Relaxed structures: Fm-3m KI(110) on Ia-3 Sc2O3(110)

2 cells of KI(110) on 1 of Sc2O3(110), with [1-12] along [1-1-1]; the film is strained by −0.8% and −0.8% in the plane and +0.7% along its normal. The learned potential PET-MAD placed the film on the substrate, for up to three pairs of terminations. DFT then relaxed up to 6 Å on each side of the interface, with the rest of the substrate held and the rest of the film rigid, and the same atoms of each slab alone.

The interface (16 I, 16 K, 72 O and 48 Sc atoms), relaxed in r2SCAN+rVV10:
152
Lattice="8.5228 0 0 -2.8409 8.0354 0 0 0 53.76" pbc="T T F"
O 5.066 3.939 7.24
O 7.678 1.97 7.321
O 3.161 1.71 7.473
Sc 1.154 2.233 7.493
O 2.603 6.439 7.454
Sc 7.046 3.997 7.662
Sc 1.405 8.003 7.676
O 0.702 4.106 7.802
Sc 4.493 5.791 7.828
O -1.932 6.009 7.823
Sc 4.391 2.844 8.833
O 5.226 0.878 9.126
O 0.933 1.186 9.148
Sc 1.641 5.304 9.143
O 0.416 7.025 9.068
Sc 7.297 1.265 9.226
O 6.461 3.25 9.429
O 3.645 4.728 9.372
O 4.749 7.262 9.386
Sc -1.66 7.117 9.476
O 0.826 4.019 10.632
O 3.503 2.229 10.706
Sc 4.036 0.143 10.769
O 6.346 5.679 10.916
Sc 1.421 2.01 11.007
Sc 4.25 6.023 10.991
O 2.167 6.352 11.031
O 7.85 1.783 11.232
Sc -1.213 3.865 11.23
O -0.802 8.019 11.302
O 4.864 0.724 12.543
Sc 1.623 4.879 12.454
O 4.864 7.308 12.538
O 3.78 4.787 12.612
Sc 4.059 2.727 12.702
Sc -1.623 6.744 12.702
O 6.095 3.15 12.792
O 1.902 2.818 12.86
O -0.413 5.013 12.865
Sc 6.9 1.148 12.95
O -0.671 7.935 14.119
O 1.902 5.987 14.193
Sc 4.059 6.17 14.193
Sc 4.261 0 14.441
O -0.413 2.155 14.368
Sc -1.421 4.018 14.441
O 6.095 5.88 14.515
Sc 1.623 1.865 14.69
O 3.78 2.048 14.69
O 6.353 0.101 14.764
Sc -1.218 6.888 15.933
O 6.095 3.023 16.018
O 3.78 5.217 16.023
O -0.413 4.885 16.091
Sc 7.305 1.291 16.181
Sc 1.623 5.309 16.181
O 0.818 0.727 16.345
O 1.902 3.248 16.271
O 0.818 7.311 16.34
Sc 4.059 3.157 16.43
O 3.659 8.032 17.599
Sc 6.9 4.161 17.673
O -2.17 6.255 17.673
O 3.512 1.679 17.847
Sc 1.421 2.009 17.921
Sc 4.261 6.027 17.921
O -0.671 2.338 17.995
O 4.864 4.021 18.243
O 2.17 5.798 18.169
Sc 1.623 7.892 18.169
Sc 7.305 0.861 19.412
O 2.023 3.291 19.497
O -0.818 4.742 19.502
O 0.939 0.77 19.571
Sc 4.059 2.727 19.661
Sc -1.623 6.744 19.661
O 5.269 0.995 19.824
O 4.743 6.836 19.819
O 0.413 7.168 19.751
Sc 1.218 5.165 19.909
O 5.01 3.917 21.078
O 7.584 1.969 21.152
Sc 1.218 2.152 21.152
O 2.428 6.173 21.327
Sc 4.261 0 21.4
Sc -1.421 4.018 21.4
O 3.254 1.862 21.474
Sc 4.464 5.883 21.649
O -1.902 6.066 21.649
O 0.671 4.119 21.722
Sc 4.475 2.878 22.861
O 5.279 0.855 23.048
O 0.941 1.199 22.975
O 0.401 7.046 22.972
Sc 7.303 1.295 23.117
Sc 1.621 5.301 23.141
O 4.75 7.277 23.181
O 6.511 3.305 23.314
O 3.636 4.742 23.256
Sc -1.641 7.197 23.321
O 3.476 2.177 24.514
Sc 4.056 0.107 24.633
O 0.814 4.012 24.621
O 6.355 5.692 24.747
Sc 1.403 2.015 24.917
Sc 4.192 6.043 24.895
O 2.139 6.352 24.941
O 7.836 1.766 25.105
O 2.017 0.003 25.242
Sc -1.231 3.866 25.208
O 3.744 4.672 26.221
Sc 4.04 2.742 26.361
Sc 1.663 4.78 26.376
Sc -1.711 6.717 26.369
O 4.888 7.323 26.382
O 4.803 0.735 26.492
O 6.111 3.046 26.643
Sc 6.774 1.055 26.678
O 2.016 2.766 26.715
O -0.369 5.29 26.828
K 3.361 0.004 28.826
K 6.275 4.156 28.967
I 0.003 1.393 29.089
I 2.862 5.7 29.22
I 4.504 1.926 31.411
K 1.507 3.701 31.553
I -1.164 5.961 31.559
K 4.336 7.716 31.647
I 0.152 1.793 34.063
K 5.834 3.802 34.063
I 2.993 5.811 34.063
K 0.152 7.82 34.063
I 4.413 1.793 36.56
K 1.572 3.802 36.56
I -1.269 5.811 36.56
K 4.413 7.82 36.56
I 0.152 1.793 39.058
K 5.834 3.802 39.058
I 2.993 5.811 39.058
K 0.152 7.82 39.058
I 4.413 1.793 41.555
K 1.572 3.802 41.555
I -1.269 5.811 41.555
K 4.413 7.82 41.555
I 0.161 1.789 44.044
I 3.002 5.806 44.044
K 5.845 3.8 44.087
K 0.164 7.817 44.087
K 1.588 3.794 46.417
K 4.429 7.811 46.417
I 4.428 1.787 46.533
I -1.254 5.804 46.533

The strained slab of Fm-3m KI(110) alone (16 I and 16 K atoms), relaxed in r2SCAN+rVV10:
32
Lattice="8.5228 0 0 -2.8409 8.0354 0 0 0 30.72" pbc="T T F"
I 0.164 1.768 6.635
I 2.998 5.789 6.633
K 5.852 3.799 6.745
K 0.168 7.814 6.756
I 4.422 1.793 9.133
K 1.575 3.789 9.08
I -1.262 5.801 9.135
K 4.413 7.801 9.075
I 0.146 1.789 11.617
K 5.828 3.798 11.617
I 2.987 5.806 11.617
K 0.146 7.815 11.617
I 4.407 1.789 14.115
K 1.567 3.798 14.115
I -1.274 5.806 14.115
K 4.407 7.815 14.115
I 0.146 1.789 16.612
K 5.828 3.798 16.612
I 2.987 5.806 16.612
K 0.146 7.815 16.612
I 4.407 1.789 19.109
K 1.567 3.798 19.109
I -1.274 5.806 19.109
K 4.407 7.815 19.109
I 0.155 1.784 21.599
K 5.84 3.795 21.641
I 2.996 5.802 21.599
K 0.158 7.813 21.641
K 1.582 3.789 23.972
K 4.423 7.807 23.972
I 4.422 1.783 24.087
I -1.26 5.8 24.087

The interface (16 I, 16 K, 72 O and 48 Sc atoms), relaxed in r2SCAN+rVV10:
152
Lattice="8.5228 0 0 -2.8409 8.0354 0 0 0 53.76" pbc="T T F"
O 0.885 1.275 7.247
O 0.315 6.831 7.242
O 5.252 0.991 7.332
Sc 4.626 2.942 7.363
O 3.568 4.7 7.404
Sc 7.327 1.28 7.548
Sc 1.642 5.369 7.525
O 6.525 3.292 7.56
O 4.826 7.355 7.604
Sc -1.615 7.319 7.692
Sc 4.08 0.155 8.746
O 0.819 4.048 8.727
O 3.53 2.274 8.886
O 6.374 5.714 9.036
Sc 4.32 6.022 8.986
Sc 1.431 2.044 9.05
O 2.201 6.366 9.153
Sc -1.215 3.912 9.347
O 2.016 0.049 9.406
O -0.637 1.825 9.415
O 4.854 0.717 10.648
Sc 1.647 4.875 10.618
O 3.778 4.79 10.735
O 4.861 7.302 10.664
Sc -1.639 6.75 10.835
Sc 4.061 2.735 10.861
O 6.09 3.157 10.918
O 1.902 2.85 10.993
O -0.4 5.02 10.993
Sc 6.887 1.134 11.085
O -0.671 7.935 12.23
O 1.902 5.987 12.303
Sc 4.059 6.17 12.304
O -0.413 2.155 12.478
Sc 4.261 0 12.552
Sc -1.421 4.018 12.552
O 6.095 5.88 12.626
Sc 1.623 1.865 12.8
O 3.78 2.048 12.8
O 6.353 0.101 12.874
Sc -1.218 6.888 14.043
O 6.095 3.023 14.128
O 3.78 5.217 14.133
O -0.413 4.885 14.202
Sc 7.305 1.291 14.292
Sc 1.623 5.309 14.292
O 1.902 3.248 14.381
O 0.818 7.311 14.45
O 0.818 0.727 14.455
Sc 4.059 3.157 14.54
O 3.659 8.032 15.709
Sc 6.9 4.161 15.783
O -2.17 6.255 15.783
O 3.512 1.679 15.958
Sc 1.421 2.009 16.031
Sc 4.261 6.027 16.031
O -0.671 2.338 16.105
O 2.17 5.798 16.28
Sc 1.623 7.892 16.28
O 4.864 4.021 16.353
Sc 7.305 0.861 17.523
O 2.023 3.291 17.607
O -0.818 4.742 17.613
O 0.939 0.77 17.681
Sc 4.059 2.727 17.771
Sc -1.623 6.744 17.771
O 5.269 0.995 17.935
O 4.743 6.836 17.929
O 0.413 7.168 17.861
Sc 1.218 5.165 18.019
O 5.01 3.917 19.189
O 7.584 1.969 19.262
Sc 1.218 2.152 19.262
O 2.428 6.173 19.437
Sc 4.261 0 19.511
Sc -1.421 4.018 19.511
O 3.254 1.862 19.584
O 0.671 4.119 19.833
Sc 4.464 5.883 19.759
O -1.902 6.066 19.759
Sc 4.464 2.87 21.002
O 0.939 1.2 21.092
O 0.413 7.04 21.087
O 5.269 0.867 21.16
Sc 7.305 1.291 21.25
Sc 1.623 5.309 21.25
O 4.743 7.266 21.34
O 6.5 3.294 21.409
O 3.659 4.745 21.414
Sc -1.623 7.174 21.499
Sc 4.054 0.146 22.734
O 3.523 2.229 22.729
O 0.809 4.032 22.661
O 6.353 5.686 22.917
Sc 1.426 2.006 22.953
Sc 4.262 6.028 22.956
O 2.166 6.363 23.061
Sc -1.188 3.865 23.215
O 2.013 -0.001 23.26
O 7.861 1.795 23.261
Sc 1.651 4.913 24.516
O 4.848 7.35 24.54
O 4.927 0.744 24.552
O 3.779 4.79 24.57
Sc 4.072 2.738 24.728
O 1.911 2.828 24.823
Sc -1.631 6.72 24.755
O 6.139 3.139 24.873
O -0.405 4.996 24.916
Sc 6.967 1.183 25.122
O -0.634 7.986 25.939
Sc 4.071 6.257 26.071
O 1.965 5.995 26.241
Sc 4.301 0.019 26.348
Sc 7.069 4.064 26.357
O 5.966 5.722 26.382
Sc 1.735 1.745 26.482
O -0.309 2.291 26.547
O 3.712 2.03 26.608
O 6.332 0.068 26.788
K 7.567 1.112 28.871
I 5.402 3.761 29.071
K 2.187 5.485 29.052
I -0.408 7.834 29.186
I 0.868 3.461 31.446
K 3.853 1.673 31.587
K -1.842 5.643 31.591
I 3.692 7.456 31.593
K -0.483 1.551 34.067
I 5.199 3.56 34.067
K 2.358 5.569 34.067
I -0.483 7.578 34.067
K 3.779 1.551 36.565
I 0.938 3.56 36.565
K -1.903 5.569 36.565
I 3.779 7.578 36.565
K -0.483 1.551 39.062
I 5.199 3.56 39.062
K 2.358 5.569 39.062
I -0.483 7.578 39.062
K 3.779 1.551 41.559
I 0.938 3.56 41.559
K -1.903 5.569 41.559
I 3.779 7.578 41.559
I 5.208 3.555 44.048
I -0.473 7.573 44.048
K -0.471 1.549 44.091
K 2.37 5.566 44.091
K 3.794 1.543 46.421
K -1.888 5.561 46.421
I 0.953 3.554 46.537
I 3.793 7.571 46.537
